Relaxed structures from a DFT study of the Σ9 (111)/(-1-15)[1-10] asymmetric tilt grain boundary in fluorite CoSi2

They can include metastable forms and reference structures, such as a clean host or a free molecule. Learned potentials proposed many of the starting structures, and made any amorphous part.

One form of the boundary (24 Co and 48 Si atoms), relaxed in r2SCAN:
72
Lattice="3.7587 0 0 1.8793 9.7653 -0.0156 0 0.087 25.0425" pbc="T T T"
Si 4.698 7.056 0.723
Si 0.94 0.54 0.772
Si 2.819 3.769 0.821
Co 2.819 5.962 1.471
Co 4.698 9.225 1.531
Co 0.94 2.687 1.591
Si 4.698 4.894 2.297
Si 2.819 8.121 2.269
Si 2.819 1.613 2.381
Si 2.819 5.949 3.776
Si 4.698 9.17 3.797
Si 0.94 2.732 3.878
Co 4.698 4.929 4.58
Co 2.819 8.078 4.576
Co 2.819 1.605 4.724
Si 0.94 0.549 5.244
Si 2.819 3.875 5.433
Si 4.698 7.02 5.605
Si 2.819 8.436 6.75
Co 0.94 4.569 6.902
Si 2.819 0.69 7.019
Si 0.94 2.538 7.815
Co 4.698 8.156 7.838
Si 2.819 4.262 8.184
Si 4.698 6.011 8.701
Co 2.819 2.003 8.885
Si 2.819 7.798 9.204
Si 4.698 9.592 9.68
Co 2.819 5.654 9.988
Si 0.94 1.656 10.228
Si 2.819 3.464 10.716
Co 2.819 9.258 10.964
Si 4.698 5.269 11.244
Si 2.819 7.095 11.775
Co 0.94 3.091 12.002
Si 4.698 8.896 12.253
Si 0.94 0.916 12.79
Co 4.698 6.721 13.041
Si 2.819 2.718 13.268
Si 0.94 4.543 13.799
Co 2.819 0.554 14.078
Si 2.819 6.349 14.327
Si 4.698 8.156 14.814
Co 2.819 4.159 15.055
Si 0.94 0.221 15.362
Si 2.819 2.015 15.839
Co 2.819 7.809 16.158
Si 0.94 3.801 16.341
Si 2.819 5.55 16.859
Co 0.94 1.657 17.205
Si 4.698 7.274 17.228
Si 2.819 9.122 18.024
Co 4.698 5.244 18.141
Si 2.819 1.377 18.293
Si 0.94 2.793 19.437
Si 2.819 5.937 19.61
Si 4.698 9.264 19.799
Co 2.819 8.208 20.319
Co 2.819 1.734 20.467
Co 0.94 4.884 20.463
Si 0.94 0.642 21.246
Si 4.698 7.081 21.164
Si 2.819 3.864 21.266
Si 0.94 4.918 22.745
Si 2.819 8.199 22.661
Si 2.819 1.691 22.773
Co 0.94 0.588 23.512
Co 4.698 7.125 23.451
Co 2.819 3.85 23.572
Si 2.819 6.044 24.222
Si 0.94 2.756 24.32
Si 4.698 9.272 24.271

One form of the boundary (50 Co and 100 Si atoms), relaxed in r2SCAN:
150
Lattice="7.5173 0 0.003 1.8793 9.7653 -0.0027 -3.1257 1.4139 25.676" pbc="T T T"
Si 0.957 0.538 0.748
Si 4.715 0.524 0.731
Si 8.431 7.067 0.729
Si 2.814 3.797 0.762
Si 6.588 3.797 0.783
Si 4.681 7.076 0.76
Co 4.705 2.692 1.509
Co 2.786 6.003 1.487
Co 6.543 5.997 1.518
Co 0.954 2.714 1.573
Co 4.732 9.214 1.626
Co 8.491 9.209 1.611
Si 2.813 1.62 2.32
Si 6.594 1.621 2.327
Si 0.895 4.91 2.304
Si 4.642 4.886 2.27
Si 2.86 8.135 2.401
Si 6.62 8.13 2.409
Si 4.692 2.692 3.691
Si 2.751 5.966 3.682
Si 6.424 5.962 3.721
Si 0.956 2.74 3.821
Si 4.775 9.131 3.92
Si 8.555 9.147 3.907
Co 4.518 4.769 4.562
Co 0.797 4.876 4.604
Co 2.855 1.614 4.669
Co 6.615 1.65 4.702
Co 2.939 8.077 4.923
Co 6.732 8.012 4.953
Si 4.758 0.544 5.157
Si 0.976 0.641 5.223
Si 6.437 3.815 5.195
Si 2.563 3.716 5.52
Co 4.628 2.685 6.017
Si 3.185 6.012 6.008
Si 6.958 5.978 6.105
Si 4.952 7.568 6.349
Si 1.225 7.546 6.374
Si 6.711 1.344 7.105
Co 1.388 5.232 7.086
Co 5.085 5.277 7.079
Si 6.844 9.096 7.116
Si 3.078 9.155 7.113
Si 3.017 1.366 7.194
Si 1.303 3.122 8.005
Si 5.015 3.19 8.114
Co 1.198 8.911 8.225
Co 4.962 8.925 8.213
Si 3.176 4.914 8.523
Si 6.945 4.885 8.472
Si 1.274 6.696 8.98
Si 5.02 6.703 8.97
Co -0.591 2.631 9.104
Co 3.141 2.685 9.242
Si 3.102 8.512 9.567
Si 6.853 8.495 9.569
Si 1.26 10.289 10.066
Si 5.014 10.3 10.062
Co 6.904 6.309 10.237
Co 3.142 6.341 10.269
Si 1.245 2.319 10.516
Si 5.041 2.308 10.512
Si -0.612 4.118 10.985
Si 3.139 4.151 11.032
Co 3.133 9.927 11.342
Co 6.897 9.923 11.33
Si 1.259 5.975 11.574
Si 5.028 5.969 11.563
Si 3.136 7.743 12.104
Si 6.898 7.731 12.082
Co 1.251 3.784 12.285
Co 5.034 3.775 12.272
Si 1.254 9.544 12.584
Si 5.018 9.538 12.578
Si 1.263 1.632 13.099
Si 5.027 1.626 13.094
Co 1.247 7.395 13.406
Co 5.03 7.386 13.393
Si -0.617 3.439 13.596
Si 3.145 3.427 13.573
Si 1.253 5.202 14.114
Si 5.022 5.196 14.104
Co -0.616 1.247 14.347
Co 3.149 1.243 14.335
Si 3.142 7.019 14.646
Si 6.893 7.052 14.693
Si 1.24 8.862 15.166
Si 5.036 8.851 15.161
Co 3.14 4.829 15.409
Co -0.623 4.861 15.441
Si 1.267 0.87 15.615
Si 5.021 0.881 15.612
Si -0.572 2.675 16.108
Si 3.179 2.659 16.11
Co 3.14 8.485 16.436
Co 6.872 8.539 16.574
Si 1.261 4.467 16.707
Si 5.007 4.475 16.698
Si -0.664 6.285 17.205
Si 3.106 6.256 17.154
Co 1.319 2.245 17.465
Co 5.083 2.26 17.452
Si 1.266 7.98 17.563
Si 4.978 8.048 17.672
Si 3.264 9.804 18.484
Si 3.203 2.016 18.564
Si -0.563 2.074 18.562
Co 1.196 5.893 18.598
Co 4.893 5.939 18.592
Si -0.43 9.826 18.573
Si 1.33 3.602 19.329
Si 5.056 3.624 19.304
Si -0.677 5.192 19.573
Si 3.096 5.158 19.669
Co 1.653 8.485 19.66
Si 3.718 7.454 20.158
Si -0.155 7.355 20.483
Si 5.305 10.529 20.454
Si 1.523 10.626 20.52
Co -0.451 3.158 20.725
Co 3.342 3.093 20.755
Co -0.334 9.52 20.976
Co 3.426 9.556 21.008
Co 5.484 6.294 21.073
Co 1.763 6.401 21.116
Si -2.274 2.023 21.77
Si 1.506 2.039 21.758
Si 5.325 8.43 21.857
Si -0.143 5.208 21.956
Si 3.53 5.204 21.996
Si 1.589 8.478 21.986
Si -0.339 3.04 23.269
Si 3.421 3.035 23.277
Si 1.639 6.284 23.408
Si 5.386 6.26 23.374
Si -0.313 9.549 23.351
Si 3.468 9.55 23.358
Co -2.21 1.961 24.067
Co 1.549 1.956 24.052
Co 5.327 8.456 24.105
Co -0.262 5.173 24.159
Co 3.495 5.167 24.19
Co 1.576 8.478 24.168
Si -2.149 4.103 24.949
Si 1.6 4.094 24.917
Si -0.307 7.373 24.895
Si 3.467 7.373 24.916
Si 1.566 10.647 24.947
Si 5.324 10.632 24.929

One form of the boundary (31 Co and 62 Si atoms), relaxed in r2SCAN:
93
Lattice="3.7587 0 0 1.8793 9.7653 0.0008 -1.8793 4.2525 32.1566" pbc="T T T"
Si 1.879 2.162 0.779
Si 3.759 5.419 0.762
Si 1.879 8.69 0.75
Co 1.879 4.327 1.549
Co 3.759 7.606 1.516
Co 3.759 1.085 1.55
Si 3.759 3.253 2.342
Si 1.879 6.512 2.252
Si 3.759 9.767 2.312
Si 0 1.071 3.831
Si 1.879 4.319 3.848
Si 3.759 7.614 3.814
Co 1.879 6.507 4.527
Co 3.759 9.792 4.638
Co 3.759 3.22 4.689
Si 3.759 5.46 5.337
Si 1.879 8.66 5.335
Si 1.879 2.16 5.376
Si 1.879 6.511 6.829
Si 3.759 3.278 6.948
Si 3.759 9.643 6.925
Co 3.759 5.434 7.61
Co 1.879 8.603 7.616
Si 1.879 2.15 7.985
Si 1.879 4.622 8.567
Si 3.759 7.508 8.598
Co 0 1.225 8.778
Si 1.879 8.916 9.779
Co 3.759 4.968 9.984
Si 3.759 10.666 10.223
Si 0 2.732 10.646
Co 3.759 8.388 10.89
Si 1.879 4.507 11.243
Si 3.759 6.281 11.804
Co 1.879 2.317 11.959
Si 1.879 8.081 12.238
Si 3.759 9.888 12.718
Co 1.879 5.934 13.059
Si 0 1.966 13.242
Si 1.879 3.746 13.771
Co 1.879 9.553 13.998
Si 0 5.554 14.304
Si 1.879 7.394 14.814
Co 0 3.393 15.062
Si 3.759 9.189 15.29
Si 1.879 10.987 15.811
Co 0 7.01 16.078
Si 1.879 3.033 16.345
Si 0 4.831 16.866
Co 3.759 10.628 17.094
Si 1.879 6.627 17.342
Si 3.759 8.466 17.852
Co 1.879 4.468 18.158
Si 1.879 10.274 18.385
Si 3.759 12.055 18.914
Co 1.879 8.086 19.097
Si 0 4.133 19.438
Si 1.879 5.939 19.919
Co 1.879 11.704 20.197
Si 0 7.739 20.352
Si 1.879 9.513 20.913
Co 0 5.633 21.266
Si 3.759 11.288 21.51
Si 0 3.354 21.933
Co 0 9.053 22.172
Si 1.879 5.104 22.377
Co 3.759 12.795 23.379
Si 0 6.512 23.558
Si 1.879 9.398 23.589
Si 1.879 11.871 24.171
Co 1.879 5.418 24.541
Co 0 8.586 24.546
Si 0 4.378 25.232
Si 0 10.743 25.208
Si 1.879 7.509 25.328
Si 1.879 5.361 26.821
Si 0 8.56 26.819
Si 1.879 11.86 26.78
Co 0 4.229 27.518
Co 0 10.801 27.468
Co 1.879 7.513 27.629
Si 0 6.407 28.342
Si 1.879 9.701 28.308
Si 3.759 12.95 28.325
Si 0 4.254 29.844
Si 0 10.768 29.814
Si 1.879 7.509 29.904
Co 0 6.415 30.64
Co 1.879 9.694 30.608
Co 0 12.936 30.606
Si 1.879 5.331 31.406
Si 0 8.601 31.394
Si 1.879 11.859 31.377

One form of the boundary (28 Co and 56 Si atoms), relaxed in r2SCAN:
84
Lattice="3.7587 0 0 1.8793 9.7653 0.0035 0 -3.1552 29.0748" pbc="T T T"
Si 2.819 3.806 0.715
Si 0.94 0.58 0.787
Si 4.698 7.014 0.776
Co 0.94 2.762 1.544
Co 4.698 9.228 1.48
Co 2.819 5.92 1.62
Si 2.819 8.146 2.213
Si 2.819 1.649 2.285
Si 4.698 4.868 2.445
Si 4.698 9.271 3.736
Si 0.94 2.735 3.846
Si 2.819 5.895 3.906
Co 2.819 8.179 4.478
Co 2.819 1.639 4.596
Co 4.698 4.847 4.961
Si 4.698 7.135 5.095
Si 0.94 0.521 5.326
Si 2.819 3.638 5.596
Si 2.819 8.032 6.768
Si 2.819 1.277 6.868
Si 4.698 4.233 7.222
Co 4.698 6.474 7.174
Co 2.819 -0.734 8.005
Co 2.819 3.249 8.242
Si 2.819 5.658 8.229
Si 4.698 7.198 9.215
Si 0.94 -0.832 9.328
Si 2.819 1.063 9.43
Si 0.94 2.823 9.608
Co 2.819 6.69 10.296
Si 2.819 4.392 10.506
Co 0.94 0.883 10.873
Si 4.698 6.041 11.347
Co 4.698 3.771 11.72
Si 2.819 8.381 11.799
Si 2.819 0.244 12.222
Si 0.94 1.873 12.944
Co 4.698 7.746 12.946
Si 2.819 3.622 13.172
Si 4.698 5.462 13.668
Co 2.819 1.499 14.174
Si 2.819 7.317 14.251
Si 2.819 -0.696 14.825
Co 2.819 5.121 14.902
Si 0.94 1.159 15.408
Si 2.819 2.999 15.904
Co 0.94 -1.126 16.13
Si 4.698 4.748 16.132
Si 2.819 6.376 16.854
Si 2.819 -1.761 17.277
Co 0.94 2.85 17.356
Si 0.94 0.579 17.729
Co 4.698 5.737 18.203
Si 2.819 2.229 18.57
Co 2.819 -0.069 18.78
Si 4.698 3.798 19.468
Si 2.819 5.557 19.646
Si 4.698 7.453 19.748
Si 0.94 -0.578 19.861
Si 2.819 0.962 20.847
Co 2.819 3.371 20.834
Co 2.819 7.355 21.07
Co 0.94 0.147 21.902
Si 0.94 2.388 21.853
Si 2.819 5.344 22.208
Si 2.819 -1.412 22.308
Si 2.819 2.983 23.48
Si 4.698 6.099 23.75
Si 0.94 -0.514 23.981
Co 0.94 1.774 24.114
Co 2.819 4.982 24.48
Co 2.819 -1.559 24.598
Si 2.819 0.726 25.17
Si 4.698 3.886 25.23
Si 0.94 -2.651 25.34
Si 0.94 1.752 26.631
Si 2.819 4.971 26.79
Si 2.819 -1.526 26.863
Co 2.819 0.701 27.456
Co 4.698 3.859 27.532
Co 0.94 -2.607 27.595
Si 0.94 -0.393 28.3
Si 4.698 6.041 28.288
Si 2.819 2.815 28.361
